Relaxed structures: MgTe/MgS0.3125Te0.6875 on Zn0.5Cd0.5Te(001)

Each layer is strained to the substrate's lattice, and an alloy is one quasirandom cell.

Bulk MgS0.3125Te0.6875, strained in its (001) plane (16 Mg, 5 S and 11 Te atoms), relaxed in r2SCAN+rVV10:
32
Lattice="8.9194 0 0 0 8.9194 0 0 0 12.0051" pbc="T T T"
Mg 8.911 4.484 0.81
Mg 4.437 4.449 0.853
Mg 0.198 8.894 0.945
Mg 4.263 8.902 1.002
S 2.195 8.88 2.434
Te 6.725 8.869 2.427
Te 2.19 4.499 2.454
Te 6.705 4.502 2.452
Mg 2.04 2.055 3.772
Mg 2.205 6.863 3.934
Mg 6.884 2.231 3.995
Mg 6.714 6.679 4.162
Te 4.389 2.246 5.239
S 4.386 6.691 5.223
S 0.081 2.219 5.276
S 0.079 6.69 5.262
Mg 0.034 8.901 6.438
Mg 0.203 4.47 6.505
Mg 4.253 4.653 6.648
Mg 4.431 8.746 6.567
S 2.195 4.484 8.049
Te 6.724 4.5 8.014
Te 2.195 8.888 8.14
Te 6.727 8.91 8.066
Mg 2.241 2.425 9.495
Mg 2.205 6.479 9.532
Mg 6.693 2.255 9.672
Mg 6.713 6.7 9.71
Te 0.068 2.211 11.246
Te 0.065 6.715 11.248
Te 4.404 2.195 11.258
Te 4.4 6.702 11.255

A superlattice of the two layers (48 Mg, 9 S and 39 Te atoms), relaxed in r2SCAN:
96
Lattice="8.9194 0 0 0 8.9194 0 0 0 37.8925" pbc="T T T"
Mg 0.049 4.484 0.578
Mg 4.421 4.657 0.73
Mg 0.009 8.91 0.685
Mg 4.449 8.732 0.842
Te 6.735 4.497 2.287
Te 2.189 4.496 2.368
Te 2.185 8.889 2.423
Te 6.733 8.889 2.398
Mg 2.229 2.246 4.02
Mg 6.692 2.262 3.984
Mg 2.193 6.678 4.089
Mg 6.729 6.661 4.051
Te 4.47 2.239 5.68
Te 8.91 2.24 5.69
Te 4.471 6.682 5.7
Te 8.909 6.682 5.771
Mg 4.464 0.005 7.363
Mg 8.916 0.023 7.391
Mg 8.917 4.438 7.404
Mg 4.462 4.455 7.376
Te 2.237 0.004 9.052
Te 6.683 0.004 9.056
Te 2.237 4.454 9.057
Te 6.682 4.454 9.06
Mg 2.23 2.231 10.733
Mg 6.689 2.229 10.732
Mg 2.23 6.687 10.728
Mg 6.689 6.688 10.726
Te 4.462 2.238 12.399
Te 8.916 2.238 12.404
Te 4.462 6.677 12.4
Te 8.916 6.677 12.403
Mg 4.46 0.001 14.049
Mg 4.476 4.454 14.089
Mg 8.901 4.457 14.099
Mg 8.918 8.918 14.061
Te 2.236 0.006 15.713
Te 6.682 0.006 15.721
Te 2.235 4.446 15.743
Te 6.682 4.447 15.805
Mg 2.235 2.215 17.413
Mg 2.259 6.696 17.376
Mg 6.659 6.729 17.424
Mg 6.683 2.182 17.459
Te 0.021 6.747 19.011
Te 0.022 2.158 19.1
Te 4.435 2.161 19.124
Te 4.435 6.749 19.11
Mg 8.917 4.494 20.599
Mg 4.458 4.457 20.683
Mg 0.173 8.859 20.823
Mg 4.28 8.912 20.907
Te 2.19 4.497 22.27
Te 6.726 4.503 22.289
S 2.186 8.873 22.309
Te 6.727 8.868 22.344
Mg 2.045 2.065 23.647
Mg 2.211 6.84 23.805
Mg 6.892 2.252 23.88
Mg 6.71 6.657 24.043
Te 4.391 2.247 25.129
S 4.385 6.675 25.124
S 0.088 2.232 25.17
S 0.081 6.683 25.156
Mg 0.034 8.906 26.338
Mg 0.204 4.475 26.436
Mg 4.432 8.739 26.47
Mg 4.261 4.643 26.569
S 2.2 4.495 27.975
Te 6.722 4.489 27.961
Te 6.726 8.896 27.991
Te 2.195 8.896 28.055
Mg 2.235 2.439 29.422
Mg 2.204 6.489 29.469
Mg 6.686 2.23 29.624
Mg 6.694 6.695 29.666
Te 0.071 2.22 31.198
Te 4.39 2.223 31.209
Te 0.062 6.695 31.207
Te 4.383 6.699 31.221
Mg 0.001 4.471 32.815
Mg 4.447 4.456 32.857
Mg 0.217 8.896 32.901
Mg 4.23 0.005 32.95
Te 6.713 8.887 34.33
S 2.192 8.889 34.429
Te 2.199 4.492 34.486
Te 6.71 4.502 34.474
Mg 2.049 2.041 35.829
Mg 6.879 2.184 35.973
Mg 2.214 6.875 35.966
Mg 6.702 6.751 36.111
S 0.045 2.179 37.299
Te 4.422 2.185 37.294
S 4.423 6.745 37.255
S 0.037 6.752 37.276
